Relaxed structures from a DFT study of Y on Ta's site in Ta2O5 (C2/c)

They can include metastable forms and reference structures, such as a clean host or a free molecule. Learned potentials proposed many of the starting structures, and made any amorphous part.

A periodic cell (O50Ta19Y, charge -1, net moment 1 μB), relaxed in DD-RSH-CAM:
70
Lattice="6.4114 -7.3006 0.0282 -7.7548 -2.4335 5.341 -5.068 -7.3006 -5.3974" pbc="T T T"
Ta -0.817 -13.411 -4.128
O -5.661 -6.958 -4.057
Ta -3.613 -10.911 -3.99
Y -3.694 -6.22 -3.866
O -1.767 -10.062 -3.392
O -1.842 -14.93 -3.333
O 2.039 -11.76 -2.78
O -4.238 -9.412 -2.832
O -0.805 -12.402 -2.57
O -7.206 -9.973 -2.599
O -0.827 -7.545 -2.605
O -3.273 -11.751 -2.062
O 3.153 -9.37 -1.987
O -3.266 -6.992 -1.826
Ta -1.398 -10.931 -1.451
Ta -7.845 -8.511 -1.481
Ta -4.239 -13.277 -1.368
O -6.053 -12.752 -1.353
Ta -1.452 -6.075 -1.419
O 0.338 -10.223 -1.275
O -6.075 -7.851 -1.333
Ta 2.11 -6.073 -1.25
O 0.338 -5.426 -1.318
Ta 2.126 -10.918 -1.235
Ta -4.287 -8.533 -1.222
O -8.82 -11.876 -0.762
O -2.564 -14.302 -0.677
O -2.445 -9.403 -0.667
O 3.927 -6.957 -0.671
O -2.452 -4.522 -0.661
O -4.985 -14.897 -0.432
O 1.457 -2.71 -0.164
O -4.924 -10.021 -0.119
O 1.481 -7.575 -0.128
O -4.926 -5.119 -0.129
O -7.847 -14.369 0.082
O -1.487 -11.927 0.064
O -7.845 -9.471 0.062
O -1.433 -7.039 0.145
O -1.475 -2.188 0.085
O -10.242 -10.216 0.504
O -3.966 -12.52 0.651
O -3.957 -7.653 0.701
O 2.4 -5.168 0.655
O -3.938 -2.739 0.711
Ta -8.532 -10.957 1.19
Ta -2.112 -8.53 1.239
Ta -8.561 -6.09 1.242
Ta -2.131 -3.661 1.248
O -6.728 -11.62 1.295
O -6.755 -6.727 1.296
Ta -4.965 -10.982 1.441
O -0.332 -9.185 1.376
Ta 1.443 -8.507 1.443
Ta -4.973 -6.091 1.409
O -0.332 -4.266 1.373
O -3.123 -10.058 2.011
O -3.095 -5.207 1.989
O -9.455 -7.572 2.068
O -5.629 -9.478 2.543
O 0.816 -6.939 2.484
O -5.576 -4.626 2.534
O -8.53 -5.063 2.744
O -2.129 -7.574 2.794
O -4.615 -6.976 3.342
O -4.638 -2.083 3.329
Ta -2.778 -10.912 3.942
Ta -2.784 -6.112 3.929
O -0.983 -10.277 4.045
Ta -5.613 -3.631 4.087
